Relaxed structures from a DFT study of Ca in place of Li at the 180° domain wall on (11-20) in R3c LiNbO3

They can include metastable forms and reference structures, such as a clean host or a free molecule. Learned potentials proposed many of the starting structures, and made any amorphous part.

The defect with the wall at one place (CaLi43Nb44O132, charge +1), relaxed in r2SCAN+rVV10:
220
Lattice="9.2254 2.9541 0 -9.2254 5.9081 0 4.6119 1.4767 28.1051" pbc="T T T"
O -1.565 2.261 0.29
O 3.053 4.904 0.338
O -6.178 5.213 0.291
O -1.559 7.858 0.339
O 3.147 2.05 0.617
O -1.466 5.005 0.616
Nb 4.094 3.544 1.236
Nb -0.516 6.497 1.234
Nb -2.813 3.521 1.298
Li 0.182 3.577 1.317
Li 7.052 3.587 1.286
Nb -7.425 6.475 1.298
Li -4.43 6.53 1.319
Li 2.442 6.539 1.288
O 5.472 4.986 1.949
O 0.86 7.941 1.95
O 0.874 1.939 2.248
O 5.448 2.274 2.198
O -3.737 4.892 2.25
O 0.836 5.229 2.197
O -1.423 3.407 2.812
O -6.036 6.361 2.811
O 3.186 3.764 2.92
O -1.428 6.718 2.92
O 7.777 3.515 3.148
O 3.167 6.467 3.148
Nb -0.53 2.045 3.805
Li 2.488 2.089 3.796
Nb -5.145 5 3.809
Li -2.123 5.043 3.797
Nb 1.77 4.998 3.816
Li 4.762 4.99 3.814
Nb -2.84 7.948 3.814
Li 0.151 7.942 3.816
O 0.882 3.492 4.484
O -3.731 6.447 4.487
O 0.871 0.771 4.705
O -3.742 3.727 4.712
O 5.51 3.399 4.821
O 0.897 6.354 4.819
O 3.199 4.893 5.386
O -1.413 7.848 5.383
O -1.419 2.27 5.457
O -6.033 5.223 5.456
O 3.182 2.026 5.696
O -1.43 4.98 5.696
Nb 4.082 3.539 6.338
Nb -0.536 6.497 6.346
Li 2.466 6.51 6.347
Nb 1.757 0.59 6.358
Nb -2.845 3.535 6.355
Li 0.152 3.537 6.352
Li 7.081 3.552 6.35
Li -4.454 6.493 6.359
O 5.507 4.976 7.03
O 0.894 7.929 7.03
O 0.878 1.934 7.34
O 5.495 2.25 7.269
O 0.882 5.19 7.258
O -3.716 4.878 7.36
O -1.418 3.414 7.932
O -6.031 6.365 7.919
O 3.213 3.732 8.018
O -1.415 6.697 8.008
O 7.8 3.512 8.253
O 3.191 6.45 8.254
Nb -0.547 2.073 8.914
Li 2.474 2.075 8.877
Nb 6.386 2.057 8.903
Nb -5.152 5.023 8.891
Li -2.148 5.028 8.881
Nb 1.779 4.985 8.882
Li 4.777 5.011 8.898
Li 0.179 7.982 8.907
O 0.893 3.489 9.593
O -3.712 6.448 9.575
O 10.132 3.775 9.777
O 5.485 6.673 9.84
O 5.513 3.411 9.917
O 0.872 6.318 9.864
O 3.204 4.876 10.499
O -1.411 7.837 10.458
O 7.797 5.212 10.589
O 3.232 8.19 10.559
O 3.222 2.025 10.798
O -1.445 4.949 10.777
Nb 1.823 0.651 11.408
Nb -0.534 6.46 11.388
Li 2.451 6.524 11.442
Li 0.175 3.537 11.491
Li 7.133 3.51 11.488
Nb 4.124 3.559 11.453
Li -4.401 6.505 11.466
Nb 6.378 6.479 11.463
O 0.927 7.917 11.909
O 5.483 4.987 12.179
O 5.531 2.275 12.395
O 0.866 5.254 12.424
O 0.848 1.859 12.496
O -3.76 4.871 12.487
O -1.44 3.466 13.064
O 3.178 3.712 13.111
O -6.114 6.341 13.078
O -1.395 6.733 13.071
O 7.825 3.526 13.399
O 3.077 6.507 13.389
Li 2.478 2.06 14.03
Nb 1.852 4.941 14.042
Li -2.074 5.105 14.012
Ca 0.458 7.975 14.042
Nb 4.125 7.957 14.03
Nb 6.411 2.087 14.071
Li 4.801 5.035 14.086
Nb 8.665 5.096 14.081
O 0.861 3.473 14.687
O -3.756 6.484 14.689
O 5.415 3.403 15.026
O 5.283 6.713 15.061
O 9.934 3.902 15.161
O 0.789 6.126 15.16
O 3.141 4.821 15.598
O -1.444 7.77 15.582
O 2.96 8.163 15.626
O 7.605 5.205 15.673
O 3.013 2.111 15.976
O -1.679 5.073 15.982
Li 8.285 3.558 16.636
Li 3.595 6.514 16.609
Li 1.287 3.567 16.678
Nb 4.318 3.605 16.673
Nb 11.265 3.625 16.663
Li -3.338 6.506 16.671
Nb 6.586 6.565 16.656
Nb -0.34 6.511 16.754
O 5.26 5.09 17.329
O 0.66 8.02 17.279
O 5.256 2.221 17.607
O 9.904 4.867 17.601
O 5.236 7.812 17.553
O 0.594 5.131 17.681
O 2.936 3.728 18.168
O -1.704 6.659 18.194
O 7.538 6.322 18.282
O 2.933 9.293 18.316
O 7.565 3.61 18.511
O 2.927 6.57 18.511
Li 3.633 2.103 19.195
Nb 6.622 2.156 19.204
Li -0.979 5.028 19.214
Nb 2.029 5.081 19.195
Li 5.959 5.078 19.213
Nb 8.96 5.072 19.228
Li 1.34 8.022 19.202
Nb 4.337 8.02 19.228
O 0.627 3.615 19.892
O -3.986 6.568 19.863
O 5.23 3.38 20.078
O 0.625 6.344 20.089
O 9.829 3.708 20.196
O 5.222 6.667 20.187
O 2.936 4.861 20.822
O 7.52 5.186 20.756
O -1.681 7.816 20.816
O 2.918 8.135 20.757
O 2.926 2.136 21.067
O -1.689 5.093 21.073
Li 8.268 3.575 21.742
Li 3.651 6.527 21.744
Nb 2.04 9.494 21.747
Li 1.35 3.573 21.764
Nb 4.338 3.579 21.767
Li -3.256 6.524 21.755
Nb -0.264 6.535 21.756
Nb 6.655 6.542 21.753
O 5.238 5.09 22.408
O 0.625 8.047 22.413
O 9.849 4.853 22.649
O 5.233 7.804 22.647
O 5.228 2.228 22.71
O 0.614 5.183 22.715
O 2.917 3.72 23.274
O -1.699 6.677 23.275
O 7.553 6.348 23.395
O 2.939 9.301 23.392
O 7.544 3.627 23.612
O 2.932 6.579 23.613
Li 3.661 2.13 24.288
Li 5.936 5.029 24.309
Li -0.951 5.088 24.283
Nb 2.038 5.083 24.291
Nb 8.956 5.073 24.299
Nb -2.57 8.033 24.289
Li 1.322 7.986 24.308
Nb 4.34 8.03 24.298
O 0.649 3.604 24.953
O -3.965 6.56 24.951
O 5.241 3.353 25.178
O 0.631 6.307 25.18
O 9.849 3.711 25.29
O 5.237 6.667 25.289
O 2.938 8.133 25.85
O 2.981 4.843 25.9
O 7.551 5.179 25.851
O -1.631 7.798 25.901
O 7.568 8.04 26.148
O 12.181 5.085 26.15
Li 1.375 3.53 26.816
Li 8.246 3.543 26.784
Nb 11.239 3.6 26.808
Li -3.24 6.485 26.814
Li 3.633 6.497 26.783
Nb 6.627 6.554 26.805
Nb 4.332 3.573 26.869
Nb -0.282 6.526 26.872
O 5.282 5.067 27.482
O 0.669 8.02 27.484
O 5.378 2.213 27.761
O 9.994 4.855 27.809
O 0.764 5.167 27.761
O 5.381 7.811 27.808

The defect with the wall at one place (CaLi43Nb44O132, charge +1), relaxed in r2SCAN+rVV10:
220
Lattice="9.2254 2.9541 0 -9.2254 5.9081 0 4.6119 1.4767 28.1051" pbc="T T T"
O -1.567 2.262 0.293
O 3.055 4.903 0.336
O -6.18 5.215 0.294
O -1.556 7.858 0.338
O 3.146 2.052 0.617
O -1.466 5.006 0.616
Nb 4.092 3.543 1.241
Nb -0.516 6.495 1.238
Nb -2.814 3.521 1.298
Li 0.181 3.575 1.318
Li 7.054 3.587 1.29
Nb -7.428 6.474 1.296
Li -4.431 6.53 1.321
Li 2.444 6.54 1.29
O 5.47 4.986 1.95
O 0.858 7.941 1.951
O 5.449 2.275 2.197
O 0.837 5.229 2.196
O 0.875 1.94 2.25
O -3.736 4.893 2.251
O -1.423 3.406 2.812
O -6.036 6.361 2.811
O 3.185 3.762 2.921
O -1.429 6.717 2.92
O 7.778 3.513 3.149
O 3.167 6.465 3.149
Nb -0.528 2.043 3.805
Li 2.486 2.086 3.798
Nb -5.145 4.999 3.809
Li -2.125 5.04 3.799
Nb 1.768 5 3.819
Li 4.763 4.993 3.816
Nb -2.841 7.949 3.816
Li 0.152 7.945 3.819
O 0.882 3.493 4.485
O -3.731 6.447 4.488
O 0.873 0.769 4.705
O -3.74 3.725 4.71
O 5.507 3.399 4.822
O 0.894 6.353 4.82
O 3.196 4.893 5.388
O -1.416 7.847 5.386
O -1.418 2.268 5.456
O -6.031 5.22 5.455
O 3.183 2.026 5.696
O -1.429 4.98 5.695
Nb 4.08 3.54 6.34
Nb 1.759 0.587 6.359
Nb -2.843 3.532 6.354
Li 0.149 3.534 6.354
Li 7.082 3.553 6.354
Li -4.459 6.489 6.361
Nb -0.54 6.496 6.35
Li 2.466 6.511 6.351
O 5.508 4.972 7.029
O 0.895 7.924 7.029
O 0.882 1.931 7.335
O 5.49 2.247 7.273
O 0.879 5.188 7.263
O -3.714 4.876 7.355
O -1.416 3.41 7.926
O -6.027 6.358 7.916
O 3.215 3.732 8.023
O -1.412 6.695 8.015
O 7.798 3.501 8.255
O 3.19 6.441 8.258
Nb -0.549 2.068 8.914
Li 2.483 2.071 8.874
Nb 6.381 2.056 8.904
Nb -5.147 5.015 8.892
Li -2.146 5.019 8.887
Nb 1.777 4.982 8.883
Li 4.79 5.008 8.899
Li 0.18 7.975 8.9
O 0.898 3.481 9.589
O -3.709 6.442 9.575
O 10.136 3.757 9.764
O 5.493 6.665 9.831
O 5.505 3.4 9.927
O 0.87 6.31 9.879
O 3.194 4.874 10.518
O -1.42 7.834 10.479
O 7.806 5.2 10.577
O 3.236 8.181 10.553
O 3.228 2.023 10.802
O -1.428 4.944 10.783
Nb 1.817 0.654 11.397
Nb -0.536 6.467 11.393
Li 0.151 3.522 11.486
Li 7.132 3.532 11.495
Nb 4.116 3.566 11.464
Li -4.422 6.481 11.469
Li 2.466 6.535 11.454
Nb 6.369 6.491 11.473
O 0.935 7.912 11.926
O 5.499 4.965 12.176
O 5.526 2.251 12.408
O 0.88 5.244 12.449
O 0.873 1.876 12.465
O -3.732 4.872 12.467
O -1.414 3.43 13.038
O 3.199 3.685 13.146
O -6.076 6.318 13.054
O -1.375 6.702 13.101
O 7.849 3.496 13.418
O 3.119 6.482 13.393
Nb 1.845 4.914 14.037
Li 2.472 1.983 14.088
Li -2.139 5.012 14.05
Li 4.857 5.007 14.118
Nb 8.666 5.077 14.084
Nb -2.824 7.95 14.051
Ca 0.456 7.956 14.064
Nb 4.082 7.956 14.062
O 0.844 3.498 14.722
O -3.735 6.451 14.709
O 10.124 3.936 15.05
O 5.464 6.713 14.98
O 5.543 3.373 15.085
O 0.952 6.162 15.217
O 3.256 4.853 15.593
O -1.374 7.775 15.608
O 3.071 8.193 15.641
O 7.719 5.236 15.691
O 3.204 2.016 15.965
O -1.469 4.969 15.958
Li 2.523 6.502 16.544
Nb 4.127 3.516 16.637
Li 7.14 3.54 16.57
Li 0.128 3.572 16.62
Li -4.433 6.562 16.599
Nb -0.52 6.418 16.695
Nb 6.376 6.515 16.681
Nb 11.038 3.603 16.754
O 0.828 7.979 17.238
O 5.444 5.004 17.294
O 5.371 2.258 17.608
O 9.96 4.936 17.608
O 5.314 7.862 17.561
O 0.687 5.178 17.679
O 3.061 3.711 18.241
O 7.657 6.334 18.214
O 3.063 9.318 18.227
O -1.57 6.643 18.276
O 7.588 3.594 18.531
O 2.945 6.559 18.519
Li 3.676 2.081 19.232
Nb 6.619 2.138 19.188
Li -0.94 5.011 19.238
Li 5.927 5.031 19.242
Nb 2.022 5.071 19.185
Li 1.296 7.974 19.241
Nb 4.319 8.021 19.245
Nb 8.907 5.098 19.255
O 0.643 3.614 19.901
O -3.969 6.557 19.872
O 5.263 3.365 20.112
O 0.662 6.328 20.126
O 9.843 3.708 20.175
O 5.237 6.655 20.167
O 7.523 5.197 20.743
O 2.92 8.153 20.725
O 2.943 4.853 20.836
O -1.675 7.801 20.839
O 2.939 2.136 21.068
O -1.677 5.087 21.075
Li 8.244 3.566 21.737
Nb 11.248 3.611 21.739
Li 3.625 6.525 21.74
Li 1.353 3.602 21.77
Nb 4.336 3.596 21.773
Li -3.253 6.554 21.758
Nb -0.272 6.555 21.763
Nb 6.639 6.569 21.766
O 5.244 5.098 22.417
O 0.632 8.056 22.418
O 9.851 4.86 22.642
O 5.232 7.809 22.635
O 5.22 2.235 22.729
O 0.604 5.19 22.735
O 2.912 3.717 23.285
O -1.703 6.671 23.291
O 7.554 6.348 23.389
O 2.939 9.296 23.374
O 7.547 3.627 23.611
O 2.934 6.579 23.61
Li 3.664 2.129 24.282
Li 5.94 5.032 24.314
Li -0.943 5.089 24.283
Nb 2.033 5.085 24.287
Nb 8.954 5.073 24.304
Nb -2.573 8.037 24.288
Li 1.328 7.991 24.307
Nb 4.332 8.034 24.302
O 0.645 3.603 24.957
O -3.971 6.56 24.953
O 5.244 3.359 25.185
O 0.634 6.314 25.187
O 9.851 3.712 25.286
O 5.237 6.672 25.283
O 7.55 5.182 25.845
O 2.938 8.138 25.842
O 2.975 4.845 25.904
O -1.637 7.801 25.907
O 12.182 5.085 26.149
O 7.57 8.042 26.148
Li 1.373 3.537 26.816
Li 8.238 3.546 26.786
Nb 11.238 3.607 26.814
Li -3.24 6.492 26.815
Li 3.625 6.499 26.782
Nb 6.625 6.56 26.807
Nb 4.328 3.58 26.868
Nb -0.284 6.533 26.872
O 5.281 5.072 27.482
O 0.67 8.024 27.486
O 5.373 2.217 27.764
O 9.996 4.856 27.806
O 0.76 5.17 27.764
O 5.382 7.812 27.806
